Relaxed surfaces of Cs3PbLa4Ta5O21 (P1)

Miller indices refer to the conventional cell with roughly a = 7.7 Å, b = 12.4 Å, c = 12.8 Å, alpha = 88.7°, beta = 89.8°, gamma = 89.7°. A slab's termination, or an adsorbate's site, needn't be the most stable one. Unless it was free, the lattice is the bulk crystal's, which may come from another functional.

A (10-1) slab (12 Cs, 16 La, 84 O, 4 Pb and 20 Ta atoms), relaxed in r2SCAN with the first 65 atoms held:
136
Lattice="12.4525 0 0 -0.0267 14.9183 0 0 0 30.7042" pbc="T T F"
O 4.651 14.166 12.519
O 9.101 2.048 12.646
Cs 0.045 2.108 12.624
La 6.454 2.168 12.586
O 3.441 9.627 12.625
O 8.782 9.785 12.552
Ta 6.302 13.24 12.668
La 6.031 9.328 12.845
O 3.272 1.636 12.918
Pb 12.128 10.293 12.915
O 8.152 12.367 12.957
O 10.713 11.927 13.052
O 5.416 11.594 13.174
O 2.352 12.035 13.27
O 7.708 4.074 13.836
O 5.021 3.512 13.943
O 2.097 4.099 13.916
O 10.61 4.211 13.873
Ta 9.205 10.948 14.121
La 9.112 14.533 14.087
Cs 9.21 6.915 14.166
Ta 9.286 3.075 14.326
Cs 0.941 6.842 14.317
Ta 3.141 10.604 14.328
La 2.873 14.315 14.259
Ta 3.266 2.847 14.471
O 6.526 13.709 14.631
O 10.584 9.787 14.67
O 7.429 1.454 14.756
O 7.651 10.172 14.908
O 4.745 9.715 14.991
O 10.247 1.513 15.097
O 1.759 9.744 15.078
O 4.695 0.848 15.229
O 2.114 1.557 15.359
O 9.364 12.393 15.477
O 3.576 12.105 15.625
Ta 6.342 0.299 15.949
La 6.332 4.052 15.931
La 6.01 11.594 15.948
O 8.858 3.526 16.238
Cs 0.056 3.572 16.221
O 3.844 3.406 16.327
Pb 12.128 12.195 16.49
O 8.245 14.54 16.586
O 10.611 5.968 16.715
O 2.413 14.156 16.73
O 2.096 5.861 16.851
O 7.701 5.918 16.853
O 5.506 13.982 17.203
O 6.333 1.791 17.293
O 5.017 5.576 17.331
O 10.924 14.088 17.325
Cs 9.351 8.869 17.442
Ta 9.167 12.882 17.437
La 9.657 1.415 17.512
Ta 9.287 5.032 17.507
La 3.263 1.309 17.614
Cs 3.281 8.657 17.633
Ta 3.108 12.569 17.562
Ta 3.272 4.787 17.693
O 7.626 11.824 17.746
O 1.573 11.619 17.908
O 10.506 11.56 17.904
O 4.665 11.52 18.023
O 5.738 11.486 8.143
Cs 0.044 0.899 8.511
O 8.135 9.81 9.488
O 9.823 14.682 9.545
Pb 11.95 8.72 9.567
Ta 6.68 11.21 9.597
O 8 12.619 9.605
La 6.376 14.812 9.693
O 3.937 14.387 9.768
O 2.478 10.424 9.979
O 7.816 1.754 10.19
O 2.186 1.919 10.168
O 10.767 2.352 10.288
O 3.713 7.55 10.434
O 10.214 7.536 10.369
Cs 9.076 4.84 10.713
Ta 9.531 1.127 10.8
O 5.098 1.617 10.809
O 5.645 10.137 10.819
O 10.809 10.139 10.804
O 5.871 12.71 10.793
Cs 3.315 4.664 10.927
Ta 8.944 8.847 10.879
La 9.865 12.658 10.903
Ta 3.299 0.79 11.04
Ta 2.691 8.904 11.002
La 3.439 12.388 11.073
O 0.959 8.201 11.251
O 7.616 7.736 11.515
O 2.117 14.353 11.801
O 7.331 14.77 12.005
O 10.256 14.684 12.089
O 2.174 3.473 18.567
O 10.179 3.616 18.584
O 7.471 4 18.926
O 4.757 3.465 19.082
O 9.457 6.205 19.146
O 8.796 13.768 19.091
O 3.441 13.581 19.188
Ta 6.36 2.307 19.267
O 3.351 6.031 19.321
Cs 0.015 6.067 19.345
O 8.104 1.398 19.436
La 6.091 5.832 19.375
La 6.038 13.239 19.355
Pb 12.09 14.26 19.636
O 5.35 0.727 19.715
O 2.372 1.033 19.821
O 10.63 0.998 19.776
O 7.358 7.636 20.349
La 3.144 2.992 20.824
La 9.103 3.272 20.754
Ta 9.022 6.957 20.8
Ta 9.181 14.835 20.763
Cs 9.255 11.003 20.993
Ta 3.187 14.537 20.952
O 10.251 8.248 21.134
O 6.495 2.714 21.159
Ta 3.194 6.387 21.176
Cs 1.651 10.811 21.185
O 2.54 8.072 21.327
O 10.521 13.65 21.279
O 7.5 13.967 21.276
O 4.968 6.044 21.514
O 4.813 13.636 21.48
O 1.778 13.682 21.643
O 2.133 4.947 21.711
O 9.004 5.381 21.809
O 8.844 1.278 22.046
O 3.785 1.131 22.102
La 6.164 0.639 22.191
